Relaxed structures from a DFT study of the aqueous cleavage of the Si-N bond of Si(OH)3-N(SiH3)2 (a cluster model of silicon nitride) by HF with H3PO4; 3 further explicit waters, its parts already together

They can include metastable forms and fragments. Learned potentials proposed many of the starting structures.

The reactants' complex (1 F, 19 H, 1 N, 10 O, 1 P and 3 Si atoms, singlet), relaxed in B3LYP-D4 in a continuum of water:
35
pbc="F F F"
O -0.989 0.594 -0.221
Si -0.778 -0.898 0.467
O 0.217 -0.806 1.749
O -0.242 -1.843 -0.758
N -2.237 -1.563 1.075
Si -3.616 -1.798 0.028
Si -2.377 -2.034 2.753
F 2.584 0.196 1.51
O -0.167 1.19 -2.597
P 1.391 1.043 -2.668
O 1.694 -0.421 -2.216
O 2.168 2.075 -1.929
O 1.728 1.188 -4.204
O -0.487 2.812 1.244
O 3.588 -0.836 -0.65
O 2.066 2.374 0.629
H -0.904 1.4 0.348
H 1.141 -0.439 1.661
H 0.42 -1.447 -1.363
H -3.945 -3.239 -0.112
H -3.291 -1.241 -1.306
H -4.811 -1.106 0.571
H -3.741 -2.6 2.914
H -2.231 -0.88 3.672
H -1.386 -3.072 3.124
H 2.304 1.419 1.043
H -0.555 0.967 -1.684
H 2.528 -0.592 -1.585
H 1.294 0.55 -4.799
H -0.863 3.648 0.922
H -0.692 2.782 2.193
H 3.252 -0.497 0.227
H 3.727 -1.789 -0.533
H 2.093 2.275 -0.385
H 1.119 2.588 0.881

The products' complex (1 F, 19 H, 1 N, 10 O, 1 P and 3 Si atoms, singlet), relaxed in B3LYP-D4 in a continuum of water:
35
pbc="F F F"
O 2.947 -1.206 1.927
Si 1.891 -0.089 2.502
O 2.244 1.405 1.995
O 0.394 -0.622 2.243
N -1.53 1.588 0.075
Si -1.869 2.15 1.69
Si -2.398 2.001 -1.377
F 2.061 -0.027 4.1
O 1.739 -0.328 -1.362
P 0.513 -1.306 -1.384
O -0.212 -1.04 -2.744
O 1.144 -2.729 -1.523
O -0.392 -1.153 -0.204
O 1.221 2.052 -0.405
O 2.33 -3.55 0.604
O -2.703 -1.707 -2.968
H 3.874 -0.96 1.785
H 1.91 1.716 1.114
H 0.101 -0.854 1.315
H -2.68 3.385 1.571
H -0.615 2.46 2.416
H -2.625 1.143 2.478
H -1.472 1.982 -2.536
H -3.505 1.048 -1.664
H -2.961 3.36 -1.208
H 0.237 2.072 -0.276
H 1.547 0.616 -1.057
H -2.891 -2.574 -2.573
H -1.189 -1.32 -2.8
H 1.458 2.85 -0.903
H -1.173 0.619 0.048
H 1.604 -3.082 -0.677
H 1.737 -4.069 1.17
H -3.284 -1.087 -2.497
H 2.547 -2.742 1.125

An intermediate (1 F, 19 H, 1 N, 10 O, 1 P and 3 Si atoms, singlet), relaxed in B3LYP-D4 in a continuum of water:
35
pbc="F F F"
O -0.893 -0.354 -0.984
Si -0.655 -1.477 0.278
O 0.947 -1.998 0.515
O -0.325 -0.112 1.355
N -2.001 -2.04 1.237
Si -2.744 -0.941 2.37
Si -2.627 -3.649 0.991
F -0.884 -2.774 -0.852
O 1.478 0.538 -1.813
P 2.563 0.972 -0.756
O 2.201 2.231 -0.037
O 3.89 1.094 -1.564
O 2.83 -0.244 0.193
O -0.17 2.337 0.941
O 4.452 3.355 -2.679
O -1.918 2.218 -0.952
H -1.209 -0.78 -1.796
H 1.175 -2.813 0.042
H 0.216 -0.334 2.127
H -1.948 -0.717 3.603
H -3.068 0.371 1.759
H -4.033 -1.551 2.792
H -1.552 -4.67 0.993
H -3.431 -3.799 -0.249
H -3.527 -3.962 2.132
H 2.092 -0.934 0.325
H 0.563 0.301 -1.478
H 4.08 1.999 -1.993
H -0.262 1.307 1.154
H 0.766 2.401 0.54
H -1.694 2.641 -1.796
H 4.31 4.105 -2.079
H 3.879 3.536 -3.443
H -0.835 2.473 0.183
H -1.668 1.27 -1.059

An intermediate (1 F, 19 H, 1 N, 10 O, 1 P and 3 Si atoms, singlet), relaxed in B3LYP-D4 in a continuum of water:
35
pbc="F F F"
O -0.879 -0.645 -1.35
Si -0.207 -1.552 -0.098
O 1.457 -1.667 0.037
O -0.053 0.048 0.846
N -1.247 -2.187 1.143
Si -1.16 -1.598 2.783
Si -2.325 -3.503 0.752
F -0.304 -2.979 -1.041
O 2.05 1.872 -2.39
P 0.719 2.597 -2.041
O 0.639 3.133 -0.652
O -0.485 1.671 -2.428
O 0.607 3.802 -3.059
O -1.573 2.124 0.66
O 3.15 0.348 -0.722
O 1.94 1.725 1.294
H -1.177 -1.184 -2.099
H 1.816 -2.5 -0.304
H 0.803 0.528 1.047
H 0.24 -1.408 3.229
H -1.912 -0.338 3.006
H -1.768 -2.636 3.656
H -1.659 -4.83 0.718
H -3.007 -3.274 -0.545
H -3.371 -3.558 1.805
H 0.631 3.569 -4.004
H 2.481 1.216 -1.692
H -0.584 0.787 -1.937
H -0.754 0.776 0.747
H -0.886 2.642 0.178
H 1.527 2.389 0.689
H 2.57 -0.432 -0.547
H 3.046 0.871 0.102
H -2.321 2.061 0.047
H 1.997 2.135 2.169

An intermediate (1 F, 19 H, 1 N, 10 O, 1 P and 3 Si atoms, singlet), relaxed in B3LYP-D4 in a continuum of water:
35
pbc="F F F"
O 1.541 -0.33 1.351
Si 0.034 0.674 1.239
O -0.465 0.222 2.742
O -0.536 -0.012 -0.135
N -1.535 1.887 1.202
Si -1.754 2.825 2.742
Si -3.05 1.037 0.655
F 0.98 1.986 1.053
O 0.54 -1.15 -3.624
P 1.261 -2.057 -2.533
O 1.354 -3.471 -3.287
O 2.679 -1.628 -2.3
O 0.372 -2.176 -1.312
O 1.172 -2.864 1.136
O -0.476 1.09 -2.663
O 3.339 0.08 -0.393
H 1.432 -1.349 1.357
H 0.127 -0.336 3.267
H -0.138 -0.844 -0.532
H -2.599 2.013 3.636
H -2.453 4.074 2.367
H -0.433 3.122 3.322
H -3.089 1.034 -0.816
H -3.076 -0.307 1.255
H -4.174 1.844 1.188
H 1.994 -3.379 1.153
H 0.148 -0.289 -3.275
H 3.296 0.976 -0.762
H 0.493 -3.886 -3.465
H 0.922 -2.781 0.176
H -1.313 2.571 0.464
H -1.371 1.257 -2.995
H -0.595 0.827 -1.722
H 3.095 -0.535 -1.144
H 2.28 -0.125 0.654

An intermediate (1 F, 19 H, 1 N, 10 O, 1 P and 3 Si atoms, singlet), relaxed in B3LYP-D4 in a continuum of water:
35
pbc="F F F"
O 1.985 0.994 2.728
Si 1.613 1.184 1.124
O 2.27 0.215 -0.084
O 0.335 2.129 0.642
N 0.347 -0.402 1.452
Si 1.167 -2.007 1.33
Si -0.609 -0.215 2.971
F 2.732 2.423 0.898
O -1.477 -0.538 -3.267
P -0.653 0.314 -2.263
O 0.78 -0.35 -2.241
O -1.224 0.416 -0.879
O -0.559 1.688 -3
O 0.657 3.539 -1.687
O -2.928 -1.648 -0.109
O -2.223 -2.825 -2.432
H 2.625 1.63 3.081
H 3.105 0.54 -0.456
H 0.606 3.187 -0.765
H 0.35 -2.958 2.124
H 2.513 -1.912 1.922
H 1.183 -2.432 -0.08
H -1.862 -0.981 2.777
H -0.919 1.208 3.197
H 0.166 -0.806 4.078
H -0.315 -0.356 0.654
H -1.744 -1.488 -2.957
H -2.339 -0.879 -0.286
H -2.494 -2.559 -1.513
H 0.178 4.382 -1.673
H -2.626 -2.012 0.738
H -0.087 2.445 -2.494
H 1.348 -0.148 -1.442
H -0.421 1.659 0.23
H -1.481 -3.44 -2.319
